Relaxed surfaces of RbMg4P3 (R-3m)

Miller indices refer to the conventional cell with roughly a = 4.3 Å, c = 35.9 Å. A slab's termination, or an adsorbate's site, needn't be the most stable one. Unless it was free, the lattice is the bulk crystal's, which may come from another functional.

A (0001) slab (8 Mg, 6 P and 2 Rb atoms), relaxed in r2SCAN+rVV10:
16
Lattice="4.2793 0 0 0 7.4119 0 0 0 27.9177" pbc="T T F"
Rb 0 0.09 8.279
P 2.14 6.199 10.384
P 0 2.437 10.456
Mg 0 4.885 10.74
Mg 2.14 1.277 10.98
Mg 0 2.498 12.917
Mg 2.14 6.144 12.86
P 2.14 1.235 13.959
P 0 4.941 13.959
Mg 0 7.384 15.001
Mg 2.14 3.738 15.058
Mg 2.14 1.194 16.938
Mg 0 4.998 17.177
P 0 0.034 17.462
P 2.14 3.683 17.534
Rb 0 2.38 19.639

A (0001) slab (4 Mg, 3 P and 1 Rb atoms), relaxed in r2SCAN+rVV10 with the first 3 atoms held:
8
Lattice="4.2793 0 0 -2.1396 3.706 0 0 0 25.4453" pbc="T T F"
Mg 2.14 1.235 10.892
Mg 0 2.471 12.89
P 2.14 1.235 13.959
Rb 0 0 8.114
P 0 2.471 10.305
Mg 0 0 15.16
P 0 0 17.604
Mg 2.14 1.235 17.768

A (10-14) slab (12 Mg, 9 P and 3 Rb atoms), relaxed in r2SCAN+rVV10:
24
Lattice="4.2793 0 0 0 12.9939 0 0 0 25.0876" pbc="T T F"
Mg 0 6.232 8.293
P 2.14 7.303 8.735
Rb 0 10.265 8.689
Mg 2.14 2.232 8.761
P 0 3.732 9.228
P 2.14 12.9 9.344
Mg 2.14 5.087 9.993
Mg 0 0.652 10.438
Mg 2.14 8.014 11.201
Mg 0 3.58 11.891
P 0 8.857 12.165
P 2.14 5.088 12.544
Rb 2.14 11.585 12.544
P 0 1.318 12.923
Mg 0 6.595 13.196
Mg 2.14 2.162 13.886
Mg 0 9.523 14.649
Mg 2.14 5.089 15.095
P 2.14 10.269 15.743
P 0 6.443 15.859
Mg 2.14 7.944 16.327
P 2.14 2.872 16.353
Rb 0 12.904 16.399
Mg 0 3.944 16.795
